Relaxed structures from a DFT study of an adlayer of CO on Si-terminated NbSi2(10-12)

They can include metastable forms and reference structures, such as a clean host or a free molecule. Learned potentials proposed many of the starting structures, and made any amorphous part.

A slab (CNb27OSi60), relaxed in rev-vdW-DF2 with the first 45 atoms held:
89
Lattice="14.3393 0 0 -4.658 10.7008 0 0 0 25" pbc="T T F"
Si 10.837 1.617 6
Si 6.56 2.243 6.037
Si -0.275 5.184 6
Si 9.787 5.81 6.037
Si 2.952 8.751 6
Si -1.325 9.377 6.037
Si 13.782 0.504 6.487
Si 2.67 4.071 6.487
Si 5.897 7.638 6.487
Nb 8.364 0.541 6.881
Si 4.105 1.081 6.863
Nb 11.592 4.108 6.881
Si 7.332 4.648 6.863
Nb 0.479 7.674 6.881
Si 10.559 8.215 6.863
Nb 0.284 2.986 7.313
Nb 3.511 6.553 7.313
Nb 6.738 10.12 7.313
Nb 1.702 0.082 7.744
Nb 4.929 3.648 7.744
Nb 8.156 7.215 7.744
Si 9.119 3.031 7.763
Si -1.993 6.598 7.763
Si 1.234 10.165 7.763
Si 12.238 1.901 8.138
Si 1.126 5.468 8.138
Si 4.353 9.035 8.138
Si 6.803 2.023 8.588
Si 2.526 2.649 8.626
Si 10.03 5.59 8.588
Si 5.753 6.216 8.626
Si -1.082 9.157 8.588
Si 8.981 9.783 8.626
Si 9.748 0.911 9.076
Si -1.364 4.478 9.076
Si 1.863 8.045 9.076
Nb 4.331 0.947 9.47
Si 0.071 1.487 9.451
Nb 7.558 4.514 9.47
Si 3.298 5.054 9.451
Nb 10.785 8.081 9.47
Si 6.525 8.621 9.451
Nb 10.589 3.393 9.901
Nb -0.523 6.96 9.901
Nb 2.704 10.526 9.901
Nb 12.002 0.497 10.305
Si 5.084 3.418 10.329
Nb 0.893 4.063 10.311
Si 8.311 6.99 10.324
Nb 4.121 7.624 10.309
Si -2.8 10.559 10.343
Si 8.221 2.305 10.711
Si 11.447 5.872 10.712
Si 0.33 9.43 10.723
Si 2.703 2.402 11.24
Si 12.829 3.075 11.187
Si 1.719 6.635 11.181
Si 9.17 9.55 11.212
Si 4.951 10.203 11.177
Si 5.953 5.995 11.258
Si 5.715 1.298 11.717
Si 8.937 4.893 11.706
Si -2.179 8.462 11.717
Nb 0.286 1.381 12.037
Nb 3.528 4.954 12.034
Nb 6.762 8.515 12.032
Si 10.466 1.896 12.21
Si -0.648 5.459 12.214
Si 2.597 9.013 12.196
Nb 6.594 3.768 12.412
Nb 9.812 7.337 12.418
Nb 3.363 0.199 12.507
Si 12.264 0.22 12.942
Nb 7.975 0.885 12.867
Nb 11.191 4.452 12.867
Si 4.389 7.362 12.947
Nb 0.079 8.012 12.883
Si 1.146 3.774 12.953
Si 4.218 2.691 13.139
Si 7.432 6.205 13.209
Si -3.771 9.77 13.199
Si 12.783 2.584 13.582
Si 8.927 3.294 13.6
Si 1.686 6.148 13.577
Si -2.186 6.845 13.603
Si 4.938 9.738 13.573
Si 1.112 10.38 13.607
C 3.062 0.221 14.625
O 2.91 0.271 15.772

A slab (CNb27OSi60), relaxed in rev-vdW-DF2 with the first 45 atoms held:
89
Lattice="14.3393 0 0 -4.658 10.7008 0 0 0 25" pbc="T T F"
Si 10.837 1.617 6
Si 6.56 2.243 6.037
Si -0.275 5.184 6
Si 9.787 5.81 6.037
Si 2.952 8.751 6
Si -1.325 9.377 6.037
Si 13.782 0.504 6.487
Si 2.67 4.071 6.487
Si 5.897 7.638 6.487
Nb 8.364 0.541 6.881
Si 4.105 1.081 6.863
Nb 11.592 4.108 6.881
Si 7.332 4.648 6.863
Nb 0.479 7.674 6.881
Si 10.559 8.215 6.863
Nb 0.284 2.986 7.313
Nb 3.511 6.553 7.313
Nb 6.738 10.12 7.313
Nb 1.702 0.082 7.744
Nb 4.929 3.648 7.744
Nb 8.156 7.215 7.744
Si 9.119 3.031 7.763
Si -1.993 6.598 7.763
Si 1.234 10.165 7.763
Si 12.238 1.901 8.138
Si 1.126 5.468 8.138
Si 4.353 9.035 8.138
Si 6.803 2.023 8.588
Si 2.526 2.649 8.626
Si 10.03 5.59 8.588
Si 5.753 6.216 8.626
Si -1.082 9.157 8.588
Si 8.981 9.783 8.626
Si 9.748 0.911 9.076
Si -1.364 4.478 9.076
Si 1.863 8.045 9.076
Nb 4.331 0.947 9.47
Si 0.071 1.487 9.451
Nb 7.558 4.514 9.47
Si 3.298 5.054 9.451
Nb 10.785 8.081 9.47
Si 6.525 8.621 9.451
Nb 10.589 3.393 9.901
Nb -0.523 6.96 9.901
Nb 2.704 10.526 9.901
Nb 12.005 0.495 10.31
Si 5.086 3.43 10.319
Nb 0.893 4.061 10.31
Si 8.318 7 10.319
Nb 4.123 7.629 10.315
Si -2.805 10.557 10.32
Si 8.22 2.314 10.728
Si 11.445 5.873 10.709
Si 0.333 9.438 10.712
Si 2.727 2.435 11.246
Si 12.837 3.068 11.18
Si 1.723 6.629 11.183
Si 4.96 10.206 11.158
Si 5.953 6.003 11.254
Si 9.184 9.57 11.258
Si 5.718 1.342 11.703
Si 8.945 4.91 11.684
Si -2.181 8.464 11.716
Nb 0.311 1.383 12.04
Nb 3.538 4.949 12.036
Nb 6.769 8.512 12.037
Si 10.465 1.908 12.216
Si -0.652 5.464 12.21
Si 2.582 9.01 12.203
Nb 3.355 0.214 12.401
Nb 6.581 3.787 12.409
Nb 9.813 7.343 12.407
Si 12.269 0.237 12.941
Nb 7.979 0.883 12.94
Si 1.161 3.786 12.945
Nb 11.192 4.453 12.868
Nb 0.079 8.003 12.863
Si 4.376 7.336 12.957
Si 4.188 2.639 13.204
Si 7.43 6.202 13.207
Si -3.69 9.769 13.216
Si 4.949 9.691 13.522
Si 0.993 10.386 13.533
Si 12.819 2.613 13.578
Si 8.925 3.353 13.599
Si 1.679 6.146 13.58
Si -2.199 6.863 13.606
C 7.774 1.163 15.04
O 7.672 1.291 16.185

A slab (CNb27OSi60), relaxed in rev-vdW-DF2 with the first 45 atoms held:
89
Lattice="14.3393 0 0 -4.658 10.7008 0 0 0 25" pbc="T T F"
Si 10.837 1.617 6
Si 6.56 2.243 6.037
Si -0.275 5.184 6
Si 9.787 5.81 6.037
Si 2.952 8.751 6
Si -1.325 9.377 6.037
Si 13.782 0.504 6.487
Si 2.67 4.071 6.487
Si 5.897 7.638 6.487
Nb 8.364 0.541 6.881
Si 4.105 1.081 6.863
Nb 11.592 4.108 6.881
Si 7.332 4.648 6.863
Nb 0.479 7.674 6.881
Si 10.559 8.215 6.863
Nb 0.284 2.986 7.313
Nb 3.511 6.553 7.313
Nb 6.738 10.12 7.313
Nb 1.702 0.082 7.744
Nb 4.929 3.648 7.744
Nb 8.156 7.215 7.744
Si 9.119 3.031 7.763
Si -1.993 6.598 7.763
Si 1.234 10.165 7.763
Si 12.238 1.901 8.138
Si 1.126 5.468 8.138
Si 4.353 9.035 8.138
Si 6.803 2.023 8.588
Si 2.526 2.649 8.626
Si 10.03 5.59 8.588
Si 5.753 6.216 8.626
Si -1.082 9.157 8.588
Si 8.981 9.783 8.626
Si 9.748 0.911 9.076
Si -1.364 4.478 9.076
Si 1.863 8.045 9.076
Nb 4.331 0.947 9.47
Si 0.071 1.487 9.451
Nb 7.558 4.514 9.47
Si 3.298 5.054 9.451
Nb 10.785 8.081 9.47
Si 6.525 8.621 9.451
Nb 10.589 3.393 9.901
Nb -0.523 6.96 9.901
Nb 2.704 10.526 9.901
Nb 12.003 0.482 10.329
Si 5.087 3.426 10.315
Nb 0.897 4.052 10.318
Si 8.303 6.987 10.316
Nb 4.115 7.625 10.305
Si -2.789 10.565 10.355
Si 8.218 2.303 10.704
Si 11.463 5.863 10.704
Si 0.337 9.435 10.713
Si 9.256 9.552 11.093
Si 2.766 2.459 11.238
Si 12.841 3.051 11.192
Si 5.957 6.008 11.244
Si 1.718 6.624 11.174
Si 4.947 10.182 11.17
Si 5.71 1.317 11.705
Si 8.943 4.885 11.705
Si -2.177 8.445 11.704
Nb 3.549 4.957 12.04
Nb 6.795 8.52 12.061
Nb 0.32 1.294 12.16
Si 10.411 1.945 12.178
Si -0.65 5.459 12.215
Si 2.583 9.016 12.213
Nb 6.587 3.777 12.39
Nb 9.805 7.296 12.397
Nb 3.392 0.226 12.453
Nb 7.971 0.886 12.864
Si 1.138 3.814 12.944
Nb 11.2 4.442 12.858
Si 4.431 7.392 12.943
Nb 0.083 8.025 12.866
Si 12.132 0.281 12.997
Si 4.262 2.667 13.204
Si 7.414 6.167 13.21
Si 9.389 9.561 13.469
Si 12.763 2.59 13.625
Si 8.909 3.302 13.614
Si 1.727 6.191 13.582
Si -2.176 6.828 13.604
Si 4.985 9.8 13.582
Si 1.083 10.418 13.617
C 1.438 0.492 13.707
O 2.286 0.095 14.49

A slab (C3Nb27O3Si60), relaxed in rev-vdW-DF2 with the first 45 atoms held:
93
Lattice="14.3393 0 0 -4.658 10.7008 0 0 0 25" pbc="T T F"
Si 10.837 1.617 6
Si 6.56 2.243 6.037
Si -0.275 5.184 6
Si 9.787 5.81 6.037
Si 2.952 8.751 6
Si -1.325 9.377 6.037
Si 13.782 0.504 6.487
Si 2.67 4.071 6.487
Si 5.897 7.638 6.487
Nb 8.364 0.541 6.881
Si 4.105 1.081 6.863
Nb 11.592 4.108 6.881
Si 7.332 4.648 6.863
Nb 0.479 7.674 6.881
Si 10.559 8.215 6.863
Nb 0.284 2.986 7.313
Nb 3.511 6.553 7.313
Nb 6.738 10.12 7.313
Nb 1.702 0.082 7.744
Nb 4.929 3.648 7.744
Nb 8.156 7.215 7.744
Si 9.119 3.031 7.763
Si -1.993 6.598 7.763
Si 1.234 10.165 7.763
Si 12.238 1.901 8.138
Si 1.126 5.468 8.138
Si 4.353 9.035 8.138
Si 6.803 2.023 8.588
Si 2.526 2.649 8.626
Si 10.03 5.59 8.588
Si 5.753 6.216 8.626
Si -1.082 9.157 8.588
Si 8.981 9.783 8.626
Si 9.748 0.911 9.076
Si -1.364 4.478 9.076
Si 1.863 8.045 9.076
Nb 4.331 0.947 9.47
Si 0.071 1.487 9.451
Nb 7.558 4.514 9.47
Si 3.298 5.054 9.451
Nb 10.785 8.081 9.47
Si 6.525 8.621 9.451
Nb 10.589 3.393 9.901
Nb -0.523 6.96 9.901
Nb 2.704 10.526 9.901
Nb 12.004 0.49 10.311
Si 5.092 3.445 10.338
Nb 0.89 4.064 10.311
Si 8.308 6.991 10.323
Nb 4.121 7.633 10.32
Si -2.807 10.56 10.318
Si 8.215 2.306 10.744
Si 11.44 5.871 10.713
Si 0.332 9.448 10.728
Si 2.721 2.425 11.206
Si 12.836 3.063 11.181
Si 5.947 5.974 11.222
Si 1.726 6.641 11.168
Si 9.188 9.568 11.245
Si 4.956 10.218 11.182
Si 5.735 1.371 11.682
Si 8.943 4.892 11.696
Si -2.165 8.476 11.705
Nb 0.311 1.377 12.033
Nb 3.521 4.94 12.037
Nb 6.763 8.516 12.035
Si 10.477 1.88 12.191
Si -0.647 5.429 12.193
Si 2.584 9.002 12.196
Nb 3.352 0.227 12.411
Nb 9.814 7.348 12.409
Nb 6.58 3.799 12.534
Si 12.296 0.208 12.949
Nb 11.191 4.426 12.872
Nb 0.093 7.992 12.943
Nb 7.982 0.852 12.956
Si 1.151 3.724 12.955
Si 4.384 7.293 12.966
Si 4.124 2.635 13.2
Si 7.419 6.264 13.152
Si -3.695 9.77 13.216
Si 1.659 6.049 13.523
Si -2.233 6.813 13.527
Si 4.875 9.601 13.535
Si 1.006 10.434 13.513
Si 12.785 2.559 13.578
Si 8.963 3.306 13.592
C 6.298 3.883 14.641
C 8.044 1.125 15.069
C 0.017 8.187 15.063
O 6.151 3.946 15.789
O 8.06 1.241 16.219
O -0.019 8.279 16.215

A slab (C3Nb27O3Si60), relaxed in rev-vdW-DF2 with the first 45 atoms held:
93
Lattice="14.3393 0 0 -4.658 10.7008 0 0 0 25" pbc="T T F"
Si 10.837 1.617 6
Si 6.56 2.243 6.037
Si -0.275 5.184 6
Si 9.787 5.81 6.037
Si 2.952 8.751 6
Si -1.325 9.377 6.037
Si 13.782 0.504 6.487
Si 2.67 4.071 6.487
Si 5.897 7.638 6.487
Nb 8.364 0.541 6.881
Si 4.105 1.081 6.863
Nb 11.592 4.108 6.881
Si 7.332 4.648 6.863
Nb 0.479 7.674 6.881
Si 10.559 8.215 6.863
Nb 0.284 2.986 7.313
Nb 3.511 6.553 7.313
Nb 6.738 10.12 7.313
Nb 1.702 0.082 7.744
Nb 4.929 3.648 7.744
Nb 8.156 7.215 7.744
Si 9.119 3.031 7.763
Si -1.993 6.598 7.763
Si 1.234 10.165 7.763
Si 12.238 1.901 8.138
Si 1.126 5.468 8.138
Si 4.353 9.035 8.138
Si 6.803 2.023 8.588
Si 2.526 2.649 8.626
Si 10.03 5.59 8.588
Si 5.753 6.216 8.626
Si -1.082 9.157 8.588
Si 8.981 9.783 8.626
Si 9.748 0.911 9.076
Si -1.364 4.478 9.076
Si 1.863 8.045 9.076
Nb 4.331 0.947 9.47
Si 0.071 1.487 9.451
Nb 7.558 4.514 9.47
Si 3.298 5.054 9.451
Nb 10.785 8.081 9.47
Si 6.525 8.621 9.451
Nb 10.589 3.393 9.901
Nb -0.523 6.96 9.901
Nb 2.704 10.526 9.901
Nb 12.007 0.497 10.315
Si 5.077 3.429 10.319
Nb 0.889 4.059 10.311
Si 8.315 7.004 10.34
Si -2.812 10.552 10.327
Nb 4.125 7.661 10.409
Si 8.222 2.304 10.725
Si 11.435 5.866 10.733
Si 0.3 9.449 10.726
Si 6.001 5.965 11.123
Si 2.727 2.43 11.235
Si 12.828 3.058 11.182
Si 1.746 6.654 11.2
Si 9.182 9.55 11.232
Si 4.985 10.266 11.169
Si 5.723 1.355 11.682
Si 8.957 4.896 11.668
Si -2.18 8.45 11.727
Nb 0.304 1.381 12.034
Nb 3.532 4.922 12.047
Nb 6.774 8.506 12.018
Si 2.433 9.031 12.114
Si 10.458 1.886 12.208
Si -0.63 5.413 12.172
Nb 3.348 0.221 12.416
Nb 6.573 3.784 12.406
Nb 9.787 7.348 12.527
Nb 7.976 0.861 12.932
Nb 11.179 4.409 12.892
Si 12.285 0.166 12.971
Si 1.158 3.721 12.952
Nb 0.079 7.995 12.954
Si 4.822 6.923 13.143
Si 4.184 2.618 13.212
Si 7.308 6.194 13.215
Si -3.689 9.821 13.17
Si 4.565 9.242 13.308
Si 1.638 6.031 13.543
Si -2.183 6.753 13.538
Si 12.777 2.535 13.572
Si 8.869 3.355 13.594
Si 0.989 10.487 13.577
C 9.483 7.417 14.645
C 8.723 0.906 14.92
C 0.083 8.225 15.076
O 9.332 7.483 15.791
O 9.133 0.924 16.003
O 0.085 8.332 16.226

A slab (C3Nb27O3Si60), relaxed in rev-vdW-DF2 with the first 45 atoms held:
93
Lattice="14.3393 0 0 -4.658 10.7008 0 0 0 25" pbc="T T F"
Si 10.837 1.617 6
Si 6.56 2.243 6.037
Si -0.275 5.184 6
Si 9.787 5.81 6.037
Si 2.952 8.751 6
Si -1.325 9.377 6.037
Si 13.782 0.504 6.487
Si 2.67 4.071 6.487
Si 5.897 7.638 6.487
Nb 8.364 0.541 6.881
Si 4.105 1.081 6.863
Nb 11.592 4.108 6.881
Si 7.332 4.648 6.863
Nb 0.479 7.674 6.881
Si 10.559 8.215 6.863
Nb 0.284 2.986 7.313
Nb 3.511 6.553 7.313
Nb 6.738 10.12 7.313
Nb 1.702 0.082 7.744
Nb 4.929 3.648 7.744
Nb 8.156 7.215 7.744
Si 9.119 3.031 7.763
Si -1.993 6.598 7.763
Si 1.234 10.165 7.763
Si 12.238 1.901 8.138
Si 1.126 5.468 8.138
Si 4.353 9.035 8.138
Si 6.803 2.023 8.588
Si 2.526 2.649 8.626
Si 10.03 5.59 8.588
Si 5.753 6.216 8.626
Si -1.082 9.157 8.588
Si 8.981 9.783 8.626
Si 9.748 0.911 9.076
Si -1.364 4.478 9.076
Si 1.863 8.045 9.076
Nb 4.331 0.947 9.47
Si 0.071 1.487 9.451
Nb 7.558 4.514 9.47
Si 3.298 5.054 9.451
Nb 10.785 8.081 9.47
Si 6.525 8.621 9.451
Nb 10.589 3.393 9.901
Nb -0.523 6.96 9.901
Nb 2.704 10.526 9.901
Nb 12.005 0.498 10.321
Si 5.083 3.44 10.313
Nb 0.892 4.064 10.321
Si 8.31 7.007 10.313
Nb 4.119 7.631 10.321
Si -2.802 10.574 10.313
Si 8.218 2.31 10.733
Si 11.445 5.877 10.733
Si 0.333 9.444 10.733
Si 2.74 2.441 11.233
Si 12.843 3.079 11.178
Si 5.967 6.008 11.232
Si 1.731 6.646 11.178
Si 9.194 9.575 11.233
Si 4.958 10.213 11.178
Si 5.734 1.369 11.668
Si 8.961 4.936 11.669
Si -2.151 8.503 11.668
Nb 0.319 1.375 12.037
Nb 3.546 4.942 12.037
Nb 6.773 8.508 12.037
Si 10.467 1.877 12.204
Si -0.644 5.444 12.204
Si 2.583 9.011 12.204
Nb 3.353 0.234 12.406
Nb 6.58 3.801 12.406
Nb 9.807 7.368 12.406
Si 12.297 0.159 12.962
Nb 7.98 0.86 12.958
Si 1.186 3.729 12.961
Nb 11.206 4.428 12.958
Si 4.413 7.294 12.962
Nb 0.094 7.995 12.958
Si 4.186 2.637 13.21
Si 7.413 6.204 13.211
Si -3.699 9.771 13.211
Si 12.772 2.476 13.531
Si 8.869 3.337 13.518
Si 1.663 6.047 13.533
Si -2.243 6.903 13.517
Si 4.89 9.611 13.531
Si 0.984 10.471 13.518
C 8.045 1.102 15.077
C 11.264 4.675 15.077
C 0.142 8.25 15.076
O 8.08 1.216 16.226
O 11.295 4.791 16.226
O 0.168 8.37 16.225

A slab (C6Nb27O6Si60), relaxed in rev-vdW-DF2 with the first 45 atoms held:
99
Lattice="14.3393 0 0 -4.658 10.7008 0 0 0 25" pbc="T T F"
Si 10.837 1.617 6
Si 6.56 2.243 6.037
Si -0.275 5.184 6
Si 9.787 5.81 6.037
Si 2.952 8.751 6
Si -1.325 9.377 6.037
Si 13.782 0.504 6.487
Si 2.67 4.071 6.487
Si 5.897 7.638 6.487
Nb 8.364 0.541 6.881
Si 4.105 1.081 6.863
Nb 11.592 4.108 6.881
Si 7.332 4.648 6.863
Nb 0.479 7.674 6.881
Si 10.559 8.215 6.863
Nb 0.284 2.986 7.313
Nb 3.511 6.553 7.313
Nb 6.738 10.12 7.313
Nb 1.702 0.082 7.744
Nb 4.929 3.648 7.744
Nb 8.156 7.215 7.744
Si 9.119 3.031 7.763
Si -1.993 6.598 7.763
Si 1.234 10.165 7.763
Si 12.238 1.901 8.138
Si 1.126 5.468 8.138
Si 4.353 9.035 8.138
Si 6.803 2.023 8.588
Si 2.526 2.649 8.626
Si 10.03 5.59 8.588
Si 5.753 6.216 8.626
Si -1.082 9.157 8.588
Si 8.981 9.783 8.626
Si 9.748 0.911 9.076
Si -1.364 4.478 9.076
Si 1.863 8.045 9.076
Nb 4.331 0.947 9.47
Si 0.071 1.487 9.451
Nb 7.558 4.514 9.47
Si 3.298 5.054 9.451
Nb 10.785 8.081 9.47
Si 6.525 8.621 9.451
Nb 10.589 3.393 9.901
Nb -0.523 6.96 9.901
Nb 2.704 10.526 9.901
Nb 12 0.493 10.313
Si 5.085 3.436 10.346
Nb 0.888 4.06 10.313
Si 8.312 7.003 10.346
Nb 4.115 7.627 10.313
Si -2.8 10.57 10.346
Si 8.209 2.308 10.746
Si 11.436 5.875 10.746
Si 0.324 9.442 10.746
Si 2.716 2.387 11.177
Si 12.834 3.078 11.192
Si 5.943 5.954 11.177
Si 1.722 6.645 11.192
Si 9.17 9.521 11.177
Si 4.949 10.212 11.192
Si 5.727 1.358 11.697
Si 8.954 4.925 11.697
Si -2.158 8.492 11.697
Nb 0.288 1.375 12.029
Nb 3.515 4.941 12.029
Nb 6.742 8.508 12.029
Si 10.483 1.839 12.167
Si -0.629 5.406 12.168
Si 2.598 8.973 12.167
Nb 3.352 0.235 12.554
Nb 6.579 3.803 12.554
Nb 9.806 7.37 12.554
Si 12.279 0.134 12.964
Nb 7.983 0.829 12.957
Si 1.166 3.701 12.964
Nb 11.21 4.396 12.957
Si 4.393 7.268 12.964
Nb 0.098 7.962 12.957
Si 4.091 2.699 13.161
Si 7.319 6.266 13.161
Si -3.793 9.833 13.16
Si 8.932 3.254 13.497
Si -2.18 6.821 13.497
Si 4.838 9.55 13.55
Si 1.047 10.387 13.497
Si 12.722 2.416 13.55
Si 1.611 5.984 13.55
C 3.062 0.29 14.663
C 6.288 3.859 14.663
C 9.513 7.429 14.663
C 8.093 1.111 15.069
C 11.316 4.678 15.069
C 0.209 8.243 15.069
O 2.917 0.329 15.811
O 6.143 3.9 15.811
O 9.367 7.471 15.81
O 8.143 1.247 16.215
O 11.364 4.814 16.215
O 0.26 8.379 16.215

A slab (C6Nb27O6Si60), relaxed in rev-vdW-DF2 with the first 45 atoms held:
99
Lattice="14.3393 0 0 -4.658 10.7008 0 0 0 25" pbc="T T F"
Si 10.837 1.617 6
Si 6.56 2.243 6.037
Si -0.275 5.184 6
Si 9.787 5.81 6.037
Si 2.952 8.751 6
Si -1.325 9.377 6.037
Si 13.782 0.504 6.487
Si 2.67 4.071 6.487
Si 5.897 7.638 6.487
Nb 8.364 0.541 6.881
Si 4.105 1.081 6.863
Nb 11.592 4.108 6.881
Si 7.332 4.648 6.863
Nb 0.479 7.674 6.881
Si 10.559 8.215 6.863
Nb 0.284 2.986 7.313
Nb 3.511 6.553 7.313
Nb 6.738 10.12 7.313
Nb 1.702 0.082 7.744
Nb 4.929 3.648 7.744
Nb 8.156 7.215 7.744
Si 9.119 3.031 7.763
Si -1.993 6.598 7.763
Si 1.234 10.165 7.763
Si 12.238 1.901 8.138
Si 1.126 5.468 8.138
Si 4.353 9.035 8.138
Si 6.803 2.023 8.588
Si 2.526 2.649 8.626
Si 10.03 5.59 8.588
Si 5.753 6.216 8.626
Si -1.082 9.157 8.588
Si 8.981 9.783 8.626
Si 9.748 0.911 9.076
Si -1.364 4.478 9.076
Si 1.863 8.045 9.076
Nb 4.331 0.947 9.47
Si 0.071 1.487 9.451
Nb 7.558 4.514 9.47
Si 3.298 5.054 9.451
Nb 10.785 8.081 9.47
Si 6.525 8.621 9.451
Nb 10.589 3.393 9.901
Nb -0.523 6.96 9.901
Nb 2.704 10.526 9.901
Nb 11.995 0.494 10.311
Si 5.091 3.429 10.342
Nb 0.887 4.054 10.314
Si 8.321 7.013 10.343
Nb 4.111 7.626 10.31
Si -2.801 10.563 10.326
Si 8.211 2.304 10.743
Si 11.435 5.866 10.746
Si 0.335 9.438 10.716
Si 2.718 2.403 11.182
Si 12.839 3.034 11.179
Si 5.918 5.945 11.178
Si 1.719 6.628 11.171
Si 9.149 9.561 11.247
Si 4.935 10.207 11.168
Si -2.127 8.41 11.637
Si 5.727 1.329 11.724
Si 8.966 4.923 11.688
Nb 0.318 1.384 12.022
Nb 6.718 8.492 12.01
Nb 3.498 4.938 12.057
Si 10.505 1.861 12.215
Si -0.644 5.5 12.158
Si 2.595 8.966 12.162
Nb 3.359 0.2 12.494
Nb 6.579 3.803 12.548
Nb 9.801 7.37 12.554
Nb 7.981 0.836 12.948
Nb 11.237 4.416 12.948
Nb 0.075 8.004 12.879
Si 12 0.114 13.006
Si 1.088 3.865 12.966
Si 4.364 7.31 12.96
Si 4.112 2.683 13.142
Si 7.333 6.26 13.133
Si -3.67 9.796 13.178
Si 8.94 3.257 13.485
Si 4.905 9.613 13.546
Si 1.072 10.323 13.533
Si 1.713 6.207 13.594
Si -2.159 6.874 13.62
Si -1.145 2.896 13.69
C 13.369 1.02 13.865
O 0.275 0.473 14.151
C 3.099 0.27 14.606
C 9.451 7.421 14.647
C 6.283 3.892 14.655
C 8.048 1.117 15.061
C 11.172 4.647 15.056
O 2.967 0.324 15.755
O 6.132 3.95 15.801
O 9.278 7.479 15.792
O 8.073 1.249 16.209
O 11.13 4.751 16.207

A slab (C6Nb27O6Si60), relaxed in rev-vdW-DF2 with the first 45 atoms held:
99
Lattice="14.3393 0 0 -4.658 10.7008 0 0 0 25" pbc="T T F"
Si 10.837 1.617 6
Si 6.56 2.243 6.037
Si -0.275 5.184 6
Si 9.787 5.81 6.037
Si 2.952 8.751 6
Si -1.325 9.377 6.037
Si 13.782 0.504 6.487
Si 2.67 4.071 6.487
Si 5.897 7.638 6.487
Nb 8.364 0.541 6.881
Si 4.105 1.081 6.863
Nb 11.592 4.108 6.881
Si 7.332 4.648 6.863
Nb 0.479 7.674 6.881
Si 10.559 8.215 6.863
Nb 0.284 2.986 7.313
Nb 3.511 6.553 7.313
Nb 6.738 10.12 7.313
Nb 1.702 0.082 7.744
Nb 4.929 3.648 7.744
Nb 8.156 7.215 7.744
Si 9.119 3.031 7.763
Si -1.993 6.598 7.763
Si 1.234 10.165 7.763
Si 12.238 1.901 8.138
Si 1.126 5.468 8.138
Si 4.353 9.035 8.138
Si 6.803 2.023 8.588
Si 2.526 2.649 8.626
Si 10.03 5.59 8.588
Si 5.753 6.216 8.626
Si -1.082 9.157 8.588
Si 8.981 9.783 8.626
Si 9.748 0.911 9.076
Si -1.364 4.478 9.076
Si 1.863 8.045 9.076
Nb 4.331 0.947 9.47
Si 0.071 1.487 9.451
Nb 7.558 4.514 9.47
Si 3.298 5.054 9.451
Nb 10.785 8.081 9.47
Si 6.525 8.621 9.451
Nb 10.589 3.393 9.901
Nb -0.523 6.96 9.901
Nb 2.704 10.526 9.901
Nb 12.005 0.487 10.311
Si 5.094 3.432 10.347
Nb 0.885 4.059 10.313
Si 8.309 6.993 10.335
Nb 4.108 7.63 10.313
Si -2.793 10.573 10.338
Si 8.201 2.298 10.727
Si 11.447 5.871 10.733
Si 0.331 9.434 10.742
Si 2.689 2.37 11.176
Si 12.836 3.067 11.172
Si 5.921 5.988 11.25
Si 1.706 6.641 11.168
Si 9.167 9.533 11.18
Si 4.949 10.176 11.188
Si 5.722 1.325 11.71
Si 8.993 4.839 11.674
Si -2.146 8.491 11.675
Nb 3.49 4.92 12.005
Nb 6.757 8.522 12.035
Nb 0.277 1.369 12.05
Si 10.474 1.895 12.126
Si -0.627 5.403 12.169
Si 2.579 9.032 12.209
Nb 6.58 3.785 12.55
Nb 9.809 7.356 12.514
Nb 3.359 0.225 12.553
Nb 7.992 0.852 12.868
Nb 0.091 7.98 12.95
Si 12.176 0.253 12.963
Si 1.151 3.746 12.965
Nb 11.216 4.422 12.952
Si 4.096 7.256 12.983
Si 4.092 2.692 13.127
Si -3.758 9.823 13.13
Si 7.43 6.227 13.194
Si 1.674 6.044 13.543
Si -2.163 6.83 13.484
Si 12.811 2.543 13.56
Si 8.945 3.19 13.575
Si 1.088 10.449 13.617
Si 5.227 10.029 13.754
C 5.456 8.151 13.86
O 6.699 7.6 14.156
C 9.541 7.51 14.61
C 3.084 0.275 14.662
C 6.236 3.692 14.655
C 11.26 4.731 15.061
C 0.235 8.27 15.059
O 2.933 0.317 15.81
O 6.068 3.683 15.8
O 9.409 7.592 15.759
O 11.282 4.88 16.207
O 0.286 8.387 16.207
